Relaxed structures: AlP0.375Sb0.625/Al0.6875Ga0.3125P0.25Sb0.75 on InP(001)

Each layer is strained to the substrate's lattice, and an alloy is one quasirandom cell.

Bulk Al0.6875Ga0.3125P0.25Sb0.75, strained in its (001) plane (11 Al, 5 Ga, 4 P and 12 Sb atoms), relaxed in r2SCAN+rVV10:
32
Lattice="8.3226 0 0 0 8.3226 0 0 0 12.0886" pbc="T T T"
Al 0.174 4.17 0.853
Al 3.966 4.189 0.881
Al 0.158 8.313 0.887
Al 3.989 8.295 0.915
P 2.051 4.193 2.319
Sb 6.251 4.202 2.294
P 2.053 8.296 2.325
Sb 6.256 8.286 2.29
Al 2.061 2.086 3.547
Ga 1.987 6.244 3.702
Al 6.238 2.064 3.813
Al 6.422 6.267 3.945
P 0.103 6.274 5.25
Sb 4.074 2.049 5.261
Sb 0.071 2.066 5.262
Sb 4.124 6.267 5.262
Ga 0.045 4.311 6.632
Al 0.157 8.178 6.749
Ga 4.14 4.161 6.767
Ga 4.003 8.313 6.882
P 2.042 8.296 8.241
Sb 2.053 4.175 8.274
Sb 6.282 4.191 8.261
Sb 6.259 8.293 8.271
Al 2.05 1.913 9.653
Al 2.075 6.398 9.671
Al 6.256 2.078 9.863
Ga 6.233 6.242 9.892
Sb 0.077 2.058 11.374
Sb 4.073 2.06 11.371
Sb 0.072 6.263 11.354
Sb 4.074 6.262 11.356

A superlattice of the two layers (42 Al, 6 Ga, 18 P and 30 Sb atoms), relaxed in r2SCAN:
96
Lattice="8.3226 0 0 0 8.3226 0 0 0 35.8284" pbc="T T T"
Al 0.205 8.176 0.741
Al 3.961 0.027 0.838
Al 0.211 4.306 0.751
Al 3.954 4.13 0.852
Sb 6.255 4.165 2.181
Sb 6.255 8.318 2.178
P 2.064 4.171 2.3
P 2.066 8.312 2.287
Al 2.057 2.078 3.631
Al 2.179 6.244 3.591
Al 6.264 2.079 3.797
Al 6.085 6.242 3.767
P 0.032 2.079 5.05
P 4.124 2.08 4.992
P 4.091 6.243 5.064
Sb 0.015 6.243 5.155
Al 4.131 0.02 6.338
Al 4.131 4.141 6.337
Al 0.005 0.2 6.534
Al 0.006 3.961 6.532
Sb 2.133 0.07 8.058
Sb 6.17 0.067 8.061
Sb 2.133 4.093 8.058
Sb 6.17 4.096 8.061
Al 2.082 6.243 9.562
Al 6.241 6.243 9.616
Al 2.24 2.081 9.751
Al 6.039 2.081 9.796
Sb 0.014 2.081 11.209
P 4.104 2.081 11.233
Sb 0.039 6.245 11.223
Sb 4.128 6.245 11.211
Al 4.027 0.163 12.678
Al 4.029 4.001 12.673
Al 0.155 0.016 12.847
Al 0.154 4.149 12.841
P 2.153 0.058 14.181
Sb 6.192 0.06 14.236
P 2.153 4.108 14.17
Sb 6.192 4.107 14.232
Al 2.231 6.239 15.399
Al 2.12 2.09 15.582
Al 6.022 6.243 15.746
Al 6.231 2.086 15.923
Sb 0.077 6.238 16.946
P 0.123 2.092 17.013
P 4.006 6.24 17.024
P 4.057 2.09 17.085
Al 0.2 0.137 18.395
Al 0.18 4.032 18.425
Al 3.976 4.188 18.375
Al 3.966 8.304 18.352
P 2.084 0.004 19.847
Sb 6.241 4.179 19.841
Sb 6.249 8.307 19.761
P 2.082 4.168 19.858
Al 2.106 2.085 21.116
Ga 1.997 6.248 21.232
Al 6.21 2.041 21.368
Al 6.436 6.285 21.451
Sb 0.072 2.058 22.804
P 0.105 6.281 22.799
Sb 4.141 6.277 22.814
Sb 4.082 2.046 22.872
Ga 0.05 4.307 24.2
Al 0.163 8.182 24.33
Ga 4.152 4.179 24.357
Ga 4.008 8.3 24.485
Sb 2.056 4.179 25.877
Sb 6.293 4.193 25.866
P 2.043 8.29 25.856
Sb 6.269 8.289 25.881
Al 2.057 1.911 27.289
Al 2.076 6.398 27.312
Al 6.263 2.078 27.484
Ga 6.241 6.241 27.515
Sb 0.075 2.047 29.026
Sb 4.089 2.051 29.025
Sb 0.069 6.268 29.007
Sb 4.088 6.266 29.01
Al 0.175 4.17 30.597
Al 3.982 4.186 30.635
Al 0.135 8.307 30.661
Al 4.022 8.291 30.693
P 2.053 4.191 32.066
Sb 6.269 4.202 32.078
P 2.055 8.288 32.078
Sb 6.267 8.283 32.158
Al 2.052 2.08 33.297
Ga 2.004 6.239 33.483
Al 6.26 2.103 33.663
Al 6.435 6.221 33.805
Sb 4.031 2.086 35.037
Sb 0.127 2.086 35.103
P 0.157 6.234 35.105
Sb 4.096 6.232 35.105
